Relaxed crystal structures

Gd2TaO5 (P63/mmc), relaxed in r2SCAN:
{"group": "P6_3/mmc", "cell": {"a": 3.557, "c": 22.561}, "sites": [["Gd", "4e", 0, 0, 0.1018], ["Ta", "2c", "1/3", "2/3", 0.25], ["O", "2d", "1/3", "2/3", 0.75], ["O", "4f", "1/3", "2/3", 0.1645], ["O", "4f", "1/3", "2/3", 0.5683]]}

Gd2TaO5 (C2/m), relaxed in r2SCAN:
{"group": "I2/m", "cell": {"a": 8.454, "b": 5.924, "c": 8.991, "beta": 93.1}, "sites": [["Gd", "4i", 0.3267, 0, 0.8721], ["Gd", "4i", 0.9191, 0, 0.6737], ["Ta", "4g", 0, 0.2771, 0], ["O", "8j", 0.1001, 0.2401, 0.8079], ["O", "4i", 0.1665, 0.5, 0.0896], ["O", "4i", 0.1529, 0, 0.074], ["O", "4h", 0, 0.2506, 0.5]]}

Gd2TaO5 (Pnma), relaxed in r2SCAN:
{"group": "Pnma", "cell": {"a": 10.677, "b": 3.79, "c": 11.172}, "sites": [["Gd", "4c", 0.1115, 0.25, 0.2287], ["Gd", "4c", 0.1181, 0.25, 0.5827], ["Ta", "4c", 0.163, 0.25, 0.8971], ["O", "4c", 0.5066, 0.25, 0.0945], ["O", "4c", 0.238, 0.25, 0.0558], ["O", "4c", 0.2655, 0.25, 0.7486], ["O", "4c", 0.5235, 0.25, 0.7159], ["O", "4c", 0.2819, 0.25, 0.3936]]}

Gd2TaO5 (P42/m), relaxed in r2SCAN:
{"group": "P4_2/m", "cell": {"a": 8.7, "c": 5.976}, "sites": [["Gd", "4j", 0.8883, 0.8225, 0], ["Gd", "4j", 0.6638, 0.3871, 0], ["Ta", "4i", 0, 0.5, 0.2785], ["O", "8k", 0.8099, 0.6212, 0.2444], ["O", "4j", 0.1028, 0.6478, 0.5], ["O", "4j", 0.0791, 0.6406, 0], ["O", "2e", 0, 0, 0.25], ["O", "2f", 0.5, 0.5, 0.25]]}

Gd2TaO5 (Cm), relaxed in r2SCAN:
{"group": "Cm", "cell": {"a": 12.042, "b": 5.936, "c": 8.526, "beta": 132.7}, "sites": [["Gd", "2a", 0, 0, 0], ["Gd", "2a", 0.1913, 0, 0.7677], ["Gd", "2a", 0.4392, 0, 0.6756], ["Gd", "2a", 0.6573, 0, 0.463], ["Ta", "4b", 0.3194, 0.2704, 0.2262], ["O", "2a", 0.3989, 0, 0.1424], ["O", "2a", 0.9029, 0, 0.1482], ["O", "4b", 0.0128, 0.2717, 0.5142], ["O", "4b", 0.1275, 0.2337, 0.9306], ["O", "4b", 0.2145, 0.2337, 0.3197], ["O", "4b", 0.3258, 0.2494, 0.7405]]}

Gd2TaO5 (P21/c), relaxed in r2SCAN:
{"group": "P2_1/c", "cell": {"a": 8.771, "b": 5.822, "c": 7.942, "beta": 99.13}, "sites": [["Gd", "4e", 0.321, 0.7427, 0.9612], ["Gd", "4e", 0.028, 0.2574, 0.8732], ["Ta", "4e", 0.3441, 0.2349, 0.204], ["O", "4e", 0.3525, 0.338, 0.9579], ["O", "4e", 0.5424, 0.4229, 0.2908], ["O", "4e", 0.2324, 0.5301, 0.226], ["O", "4e", 0.168, 0.0384, 0.0932], ["O", "4e", 0.0774, 0.6363, 0.8929]]}

Gd2TaO5 (P21/c), relaxed in r2SCAN:
{"group": "P2_1/c", "cell": {"a": 9.63, "b": 7.054, "c": 7.789, "beta": 111.15}, "sites": [["Gd", "4e", 0.136, 0.1271, 0.425], ["Gd", "4e", 0.5349, 0.6476, 0.194], ["Ta", "4e", 0.1622, 0.5946, 0.5598], ["O", "4e", 0.2112, 0.3307, 0.6804], ["O", "4e", 0.0264, 0.4529, 0.348], ["O", "4e", 0.3663, 0.6065, 0.5916], ["O", "4e", 0.1065, 0.8499, 0.5509], ["O", "4e", 0.3999, 0.3819, 0.0559]]}

Gd2TaO5 (P-1), relaxed in r2SCAN:
{"group": "P-1", "cell": {"a": 7.489, "b": 9.301, "c": 9.605, "alpha": 90.79, "beta": 101.22, "gamma": 90.39}, "sites": [["Gd", "2i", 0.0277, 0.1815, 0.1197], ["Gd", "2i", 0.0974, 0.4983, 0.3532], ["Gd", "2i", 0.2448, 0.5127, 0.0165], ["Gd", "2i", 0.2985, 0.8512, 0.2229], ["Gd", "2i", 0.3495, 0.1513, 0.4521], ["Gd", "2i", 0.4814, 0.8273, 0.9037], ["Ta", "2i", 0.0879, 0.8766, 0.5311], ["Ta", "2i", 0.1882, 0.1316, 0.7798], ["Ta", "2i", 0.4376, 0.4675, 0.661], ["O", "2i", 0.0003, 0.0713, 0.8782], ["O", "2i", 0.0125, 0.7527, 0.3471], ["O", "2i", 0.0245, 0.4287, 0.1282], ["O", "2i", 0.072, 0.2504, 0.3755], ["O", "2i", 0.1928, 0.5263, 0.596], ["O", "2i", 0.2107, 0.917, 0.7365], ["O", "2i", 0.2384, 0.2724, 0.9489], ["O", "2i", 0.249, 0.7572, 0.0032], ["O", "2i", 0.3128, 0.1032, 0.2236], ["O", "2i", 0.3141, 0.6078, 0.2547], ["O", "2i", 0.3366, 0.9005, 0.4731], ["O", "2i", 0.3647, 0.262, 0.6766], ["O", "2i", 0.4251, 0.3947, 0.4339], ["O", "2i", 0.4455, 0.0759, 0.8775], ["O", "2i", 0.4523, 0.562, 0.8434]]}
